Relaxed surfaces of SrGeTeO6 (P312)

Miller indices refer to the conventional cell with roughly a = 5.1 Å, c = 5.4 Å. A slab's termination, or an adsorbate's site, needn't be the most stable one. Unless it was free, the lattice is the bulk crystal's, which may come from another functional.

A (10-11) slab (3 Ge, 18 O, 3 Sr and 3 Te atoms), relaxed in PBEsol with the first 9 atoms held:
27
Lattice="5.0915 0 0 2.5458 6.9804 0 0 0 24.4309" pbc="T T F"
O 6.075 4.399 11.118
O 4.479 0.142 11.215
Ge 2.546 5.364 11.653
O 3.496 3.729 11.941
Sr 2.546 1.41 12.223
O 4.108 6.083 12.49
Te 5.092 4.436 12.793
O 5.704 2.653 13.261
O 6.687 5.413 13.313
O 1.068 0.312 7.772
O 2.115 2.935 7.803
Ge 2.507 1.389 8.455
O 6.034 6.683 8.466
Sr 5.296 4.176 8.674
O 4.189 1.97 9.205
Te 5.115 0.269 9.359
O 3.145 5.433 9.844
O 1.592 1.219 10.068
O 3.607 1.535 14.456
O 4.519 4.338 14.686
Ge 5.135 2.577 15.077
O 0.96 0.901 15.34
Sr 2.459 5.602 15.562
O 1.615 3.201 15.993
Te 2.648 1.533 16.079
O 4.15 2.555 16.71
O 5.577 6.882 16.827

A (11-22) slab (6 Ge, 36 O, 6 Sr and 6 Te atoms), relaxed in PBEsol:
54
Lattice="7.4301 0 0 0 8.8188 0 0 0 27.0509" pbc="T T F"
O 2.11 4.446 7.873
O 0.167 2.499 8.538
O 0.152 6.345 8.641
Sr 5.868 4.642 9.022
Te 1.84 3.008 9.101
Ge 1.733 5.856 9.133
O 3.764 2.742 9.242
O 3.652 6.066 9.233
O 4.193 0.003 9.519
O 1.466 4.412 10.345
O 1.893 1.549 10.37
O 1.836 7.226 10.447
Sr 7.318 8.748 10.448
Ge 3.79 1.441 10.675
Te 3.745 7.359 10.699
O 5.633 1.71 11.082
O 5.627 7.015 11.065
O 5.813 4.415 11.424
O 3.485 0.025 11.903
O 3.596 2.696 12.135
O 3.612 6.094 12.189
Te 5.465 2.921 12.61
Ge 5.447 5.854 12.617
Sr 1.839 4.404 12.771
O 7.312 6.016 13.025
O 7.346 2.749 13.059
O 0.172 8.81 13.236
O 5.062 4.4 13.815
O 5.351 1.606 14.026
O 5.317 7.158 13.992
Sr 3.394 8.813 14.28
Ge 7.216 1.445 14.434
Te 7.199 7.33 14.441
O 1.621 1.684 14.862
O 1.637 7.106 14.916
O 1.749 4.435 15.148
O 6.85 0.006 15.627
O 7.037 2.606 15.986
O 7.03 6.119 15.969
Te 1.488 2.95 16.352
Ge 1.443 5.851 16.375
O 3.398 2.817 16.604
Sr 5.346 4.339 16.603
O 3.767 0.002 16.706
O 3.34 5.958 16.681
O 1.041 4.412 17.532
O 1.582 1.656 17.818
O 1.469 7.151 17.809
Ge 3.5 1.446 17.918
Te 3.393 7.417 17.95
Sr 6.796 0.233 18.029
O 5.082 1.936 18.41
O 5.066 6.909 18.513
O 3.124 0.037 19.178

A (2-1-12) slab (6 Ge, 36 O, 6 Sr and 6 Te atoms), relaxed in PBEsol:
54
Lattice="7.4301 0 0 0 8.8188 0 0 0 25.2668" pbc="T T F"
O 1.256 4.439 7.448
O 3.398 1.727 7.794
O 3.707 6.686 7.896
O 0.505 1.84 7.991
O 0.717 6.966 7.983
Sr 5.552 4.655 8.166
Te 2.082 2.886 8.285
Ge 2.247 5.853 8.278
O 3.292 4.274 8.845
Sr 3.952 8.621 9.544
O 6.445 8.811 9.468
Ge 0.116 1.484 9.822
O 6.153 2.799 9.772
O 6.259 6.094 9.845
Te 0.29 7.37 9.82
O 1.438 0.077 10.082
O 1.566 2.714 10.099
O 1.801 6.14 10.061
O 4.716 4.521 11.431
O 4.361 1.736 11.633
O 7.231 1.619 11.693
Te 5.855 2.982 11.702
O 4.542 7.194 11.657
O 7.398 7.177 11.731
Sr 2.23 4.429 11.784
Ge 5.972 5.921 11.761
O 7.135 4.426 11.993
O 2.943 0.016 13.274
Sr 0.419 0.02 13.482
Ge 4.106 1.511 13.506
O 2.681 2.768 13.536
O 5.537 2.784 13.609
O 2.848 6.028 13.574
O 5.717 6.146 13.634
Te 4.224 7.391 13.565
O 5.363 0.112 13.835
O 0.848 1.73 15.206
O 1.21 4.486 15.185
O 1.083 7.123 15.167
O 3.82 1.684 15.422
Te 2.358 2.961 15.447
Ge 2.532 5.893 15.445
O 3.926 7.208 15.495
Sr 6.127 4.211 15.722
O 3.634 4.402 15.799
O 6.787 8.683 16.422
Ge 0.401 1.443 16.988
Te 0.567 7.296 16.981
Sr 4.527 0.245 17.101
O 1.932 2.556 17.284
O 2.144 6.25 17.276
O 6.372 2.276 17.371
O 6.68 6.137 17.473
O 1.392 0.03 17.819

A (0001) slab (6 Ge, 36 O, 6 Sr and 6 Te atoms), relaxed in PBEsol:
54
Lattice="5.0915 0 0 0 8.8188 0 0 0 31.634" pbc="T T F"
Sr 5.053 8.795 8.164
O 3.563 6.216 9.242
O 0.949 1.68 9.329
O 3.56 2.664 9.277
O 0.619 4.373 9.326
O 1.022 7.138 9.306
O 3.048 8.817 9.254
Te 2.551 1.507 10.422
Ge 5.069 2.972 10.377
Te 5.088 5.842 10.363
Ge 2.569 7.316 10.407
O 4.154 1.67 11.496
O 1.544 2.751 11.494
O 4.432 4.395 11.488
O 1.596 6.086 11.468
O 4.14 7.166 11.471
O 1.951 8.797 11.466
Sr 2.53 4.422 13.111
Sr 0.016 8.807 13.112
O 0.947 1.685 14.728
O 3.525 2.751 14.731
O 0.611 4.389 14.738
O 3.499 6.093 14.734
O 0.988 7.147 14.73
O 3.158 8.8 14.723
Te 2.545 1.47 15.811
Ge 5.088 2.939 15.817
Te 0.001 5.879 15.823
Ge 2.549 7.349 15.817
O 4.139 1.684 16.9
O 1.558 2.737 16.904
O 4.479 4.39 16.911
O 1.599 6.094 16.906
O 4.112 7.161 16.903
O 1.934 8.799 16.896
Sr 0.016 0.012 18.523
Sr 2.529 4.398 18.522
O 3.483 6.08 20.138
O 1.002 7.16 20.14
O 3.205 8.805 20.146
O 0.949 1.677 20.166
O 3.497 2.756 20.163
O 0.595 4.388 20.168
Ge 5.069 2.907 21.227
Te 5.086 5.917 21.212
Te 2.549 1.433 21.271
Ge 2.568 7.381 21.257
O 1.523 2.729 22.328
O 1.596 6.09 22.305
O 1.926 8.782 22.308
O 4.074 1.807 22.392
O 4.589 4.408 22.38
O 4.078 7.074 22.357
Sr 2.585 4.386 23.47

A (10-12) slab (10 Ge, 60 O, 10 Sr and 10 Te atoms), relaxed in PBEsol with the first 36 atoms held:
90
Lattice="10.183 0 0 0 10.3467 0 0 0 27.0306" pbc="T T F"
O 3.158 3.661 11.452
O 8.25 3.661 11.452
Te 2.546 5.498 11.599
Te 7.637 5.498 11.599
O 1.562 7.153 11.857
O 6.654 7.153 11.857
O 0.983 2.258 12.312
O 6.075 2.258 12.312
O 4.142 6.249 12.412
O 9.233 6.249 12.412
Sr 2.546 9.419 12.367
Sr 7.637 9.419 12.367
O 3.496 1.354 12.867
O 8.587 1.354 12.867
Ge 2.546 2.992 13.136
Ge 7.637 2.992 13.136
O 1.933 4.797 13.303
O 7.025 4.797 13.303
O 0.612 10.249 13.758
O 5.704 10.249 13.758
Te 0 1.74 13.905
Te 5.092 1.74 13.905
O 4.108 3.394 14.164
O 9.2 3.394 14.164
O 3.529 8.847 14.618
O 8.621 8.847 14.618
O 1.596 2.49 14.718
O 6.687 2.49 14.718
Sr 0 5.66 14.673
Sr 5.092 5.66 14.673
O 0.95 7.943 15.173
O 6.041 7.943 15.173
Ge 0 9.581 15.442
Ge 5.092 9.581 15.442
O 4.479 1.038 15.609
O 9.571 1.038 15.609
O 1.033 9.827 7.85
O 6.062 10.181 7.917
Sr 2.636 7.173 8.078
O 3.498 9.312 8.215
O 8.522 9.252 8.246
O 1.955 2.044 8.692
O 7.452 2.132 8.783
Ge 2.409 0.406 8.874
Ge 7.613 0.413 8.865
O 0.556 7.445 9.121
O 5.481 7.551 9.068
Te 10.111 9.315 9.327
Te 5.082 9.441 9.365
O 9.257 0.582 9.931
O 4.066 0.68 9.867
Sr 10.124 2.845 9.883
Sr 5.407 2.782 9.984
O 8.63 5.933 10.015
O 3.509 6.04 9.99
O 1.55 9.918 10.288
O 6.629 10.12 10.346
O 0.965 5.112 10.537
O 6.008 5.139 10.576
Ge 10.142 6.726 10.789
Ge 5.096 6.813 10.789
O 9.496 8.481 10.985
O 4.448 8.589 11.043
O 3.227 6.498 16.145
O 8.328 6.486 16.108
Te 2.579 8.334 16.222
Te 7.631 8.315 16.214
O 6.671 9.975 16.483
O 1.529 9.955 16.562
Sr 2.532 1.903 16.841
O 1.074 5.011 16.801
O 6.149 5.077 16.813
Sr 7.529 1.919 16.855
O 4.124 9.119 17.029
O 9.229 9.128 17.035
O 3.526 4.132 17.359
O 8.616 4.125 17.378
Ge 2.623 5.774 17.781
Ge 7.668 5.792 17.765
O 1.914 7.55 17.942
O 7.249 7.614 18.009
Te 0.107 4.411 18.299
Te 5.181 4.487 18.34
O 0.452 2.63 18.533
O 5.54 2.697 18.505
O 9.244 5.949 18.898
O 4.117 5.963 18.932
Sr 10.071 8.141 18.948
O 1.573 5.178 19.271
O 6.725 5.16 19.262
